Relaxed structures: Fm-3m VH2(111) on F-43m GaAs(111)B

7 cells of VH2(111) on 4 of GaAs(111)B, with [3-1-2] along [10-1]; the film is strained by +2.1% and +2.1% in the plane and −1.2% along its normal. The learned potential PET-MAD placed the film on the substrate, for up to three pairs of terminations. DFT then relaxed up to 6 Å on each side of the interface, with the rest of the substrate held and the rest of the film rigid, and the same atoms of each slab alone.

The interface (28 As, 28 Ga, 56 H and 28 V atoms), relaxed in r2SCAN+rVV10:
140
Lattice="7.9899 0 0 -3.9949 6.9194 0 0 0 44.8" pbc="T T F"
Ga 3.992 2.481 7.143
Ga -2.154 5.673 7.143
Ga 2.153 5.671 7.139
As -0.003 0.291 7.226
As -1.746 3.308 7.225
As 1.741 3.31 7.223
As 0 6.915 7.286
Ga 0.002 0.004 9.708
Ga -1.991 3.454 9.708
Ga 1.993 3.455 9.705
Ga 0.003 6.918 9.782
As 1.993 1.155 10.572
As 6.001 1.155 10.573
As 0.002 4.604 10.572
As 3.996 4.611 10.562
Ga 1.998 1.153 13.009
Ga 5.992 1.153 13.009
Ga 0 4.613 13.009
Ga 3.995 4.613 13.009
As 0 2.307 13.824
As 3.995 2.307 13.824
As -1.998 5.766 13.824
As 1.998 5.766 13.824
Ga 0 2.307 16.271
Ga 3.995 2.307 16.271
Ga -1.998 5.766 16.271
Ga 1.998 5.766 16.271
As 0 0 17.086
As 3.995 0 17.086
As -1.997 3.46 17.086
As 1.997 3.46 17.086
Ga 0 0 19.533
Ga 3.995 0 19.533
Ga -1.997 3.46 19.533
Ga 1.997 3.46 19.533
As 1.998 1.153 20.348
As 5.992 1.153 20.348
As 0 4.613 20.348
As 3.995 4.613 20.348
Ga 1.998 1.153 22.794
Ga 5.992 1.153 22.794
Ga 0 4.613 22.794
Ga 3.995 4.613 22.794
As -0.021 2.278 23.56
As -1.991 5.767 23.612
As 1.989 5.8 23.614
As 4.032 2.305 23.662
Ga -0.033 2.038 25.974
Ga -1.927 5.774 26.061
Ga 1.997 5.865 26.084
Ga 4.215 2.196 26.162
As 2.081 3.395 26.284
As -1.797 3.502 27.057
As 4.064 6.748 27.104
As -0.023 6.91 27.148
Ga 0.679 3.664 28.125
H 1.71 0.478 29.196
H 5.02 4.47 29.233
H 4.525 1.511 29.343
H -0.058 5.41 29.321
H -0.6 2.32 29.379
H 2.271 3.416 29.446
H 2.717 6.39 29.354
V -1.226 4.027 29.749
V 3.415 0.149 29.829
V -3.531 6.133 29.823
V 1.129 2.01 30.045
V 3.965 3.147 30.044
V 6.203 1.111 30.06
V 1.636 5.1 30.069
H -1.779 5.733 30.347
H 5.67 2.784 30.443
H -0.076 0.771 30.465
H 2.86 1.762 30.469
H 0.477 3.714 30.528
H 3.38 4.804 30.463
H 1.053 6.731 30.463
H -1.204 4.096 31.62
H -3.47 6.049 31.648
H 3.365 0.108 31.658
H 6.218 1.111 31.782
H 1.076 2.112 31.786
H 3.939 3.084 31.771
H 1.642 5.035 31.798
V 5.665 2.784 32.239
V -1.767 5.732 32.208
V 1.071 6.697 32.249
V -0.049 0.757 32.255
V 2.799 1.755 32.26
V 0.477 3.748 32.272
V 3.382 4.733 32.255
H 1.663 0.437 32.828
H 4.521 1.442 32.829
H -0.632 2.415 32.833
H 2.217 3.414 32.848
H 5.099 4.426 32.821
H -0.081 5.396 32.831
H 2.795 6.375 32.832
H -0.06 0.77 34.08
H 2.794 1.759 34.08
H 5.647 2.747 34.08
H 0.511 3.736 34.08
H 3.364 4.724 34.08
H -1.772 5.713 34.08
H 1.082 6.701 34.08
V 1.651 0.442 34.641
V 4.505 1.431 34.641
V -0.631 2.419 34.641
V 2.222 3.408 34.641
V 5.076 4.396 34.641
V -0.061 5.385 34.641
V 2.793 6.373 34.641
H 3.364 0.111 35.216
H 6.217 1.099 35.216
H 1.081 2.088 35.216
H 3.935 3.076 35.216
H -1.202 4.065 35.216
H 1.652 5.053 35.216
H -3.485 6.042 35.216
H 1.651 0.431 36.471
H 4.505 1.42 36.471
H -0.632 2.408 36.471
H 2.222 3.397 36.471
H 5.075 4.385 36.471
H -0.061 5.374 36.471
H 2.793 6.362 36.471
V 3.365 0.101 36.957
V 6.219 1.09 36.957
V 1.082 2.078 36.957
V 3.936 3.067 36.957
V -1.201 4.055 36.957
V 1.653 5.044 36.957
V 4.506 6.032 36.957
H -0.058 0.759 37.694
H 2.795 1.747 37.694
H 5.649 2.736 37.694
H 0.512 3.724 37.694
H 3.366 4.713 37.694
H -1.77 5.701 37.694
H 1.083 6.69 37.694

The strained slab of Fm-3m VH2(111) alone (56 H and 28 V atoms), relaxed in r2SCAN+rVV10:
84
Lattice="7.9899 0 0 -3.9949 6.9194 0 0 0 21.6" pbc="T T F"
H 1.734 0.446 6.541
H 4.587 1.434 6.541
H -0.549 2.423 6.541
H 2.304 3.411 6.541
H 5.158 4.4 6.541
H 0.021 5.388 6.541
H 2.875 6.377 6.541
V 3.445 0.115 7.322
V 6.298 1.104 7.322
V 1.162 2.092 7.322
V 4.016 3.081 7.322
V -1.121 4.069 7.322
V 1.733 5.058 7.322
V -3.404 6.046 7.322
H 0.02 0.775 7.789
H 2.874 1.764 7.789
H 5.727 2.752 7.789
H 0.591 3.74 7.789
H 3.444 4.729 7.789
H -1.692 5.718 7.789
H 1.162 6.706 7.789
H 3.428 0.115 9.056
H 6.281 1.103 9.056
H 1.145 2.092 9.056
H 3.998 3.08 9.056
H -1.138 4.069 9.056
H 1.716 5.057 9.056
H -3.421 6.046 9.056
V 0.004 0.775 9.6
V 2.857 1.763 9.6
V 5.711 2.752 9.6
V 0.574 3.74 9.6
V 3.428 4.729 9.6
V -1.708 5.717 9.6
V 1.145 6.706 9.6
H 1.718 0.446 10.172
H 4.571 1.434 10.172
H -0.565 2.423 10.171
H 2.289 3.411 10.172
H 5.142 4.4 10.172
H 0.006 5.388 10.172
H 2.859 6.377 10.172
H 0.001 0.769 11.421
H 2.855 1.758 11.421
H 5.709 2.746 11.421
H 0.572 3.735 11.421
H 3.426 4.723 11.421
H -1.711 5.712 11.421
H 1.143 6.7 11.421
V 1.713 0.441 11.981
V 4.566 1.429 11.981
V -0.57 2.418 11.981
V 2.284 3.406 11.981
V 5.137 4.395 11.981
V 0.001 5.384 11.981
V 2.854 6.372 11.981
H 3.425 0.11 12.556
H 6.279 1.098 12.556
H 1.142 2.087 12.556
H 3.996 3.075 12.556
H -1.14 4.064 12.556
H 1.713 5.052 12.556
H -3.423 6.041 12.556
H 1.713 0.43 13.811
H 4.566 1.419 13.811
H -0.57 2.407 13.811
H 2.283 3.396 13.811
H 5.137 4.384 13.811
H 0 5.373 13.811
H 2.854 6.361 13.811
V 3.426 0.1 14.297
V 6.28 1.089 14.297
V 1.144 2.077 14.297
V 3.997 3.066 14.297
V -1.139 4.054 14.297
V 1.714 5.043 14.297
V -3.422 6.031 14.297
H 0.003 0.758 15.034
H 2.857 1.746 15.034
H 5.71 2.735 15.034
H 0.574 3.723 15.034
H 3.427 4.712 15.034
H -1.709 5.7 15.034
H 1.145 6.689 15.034
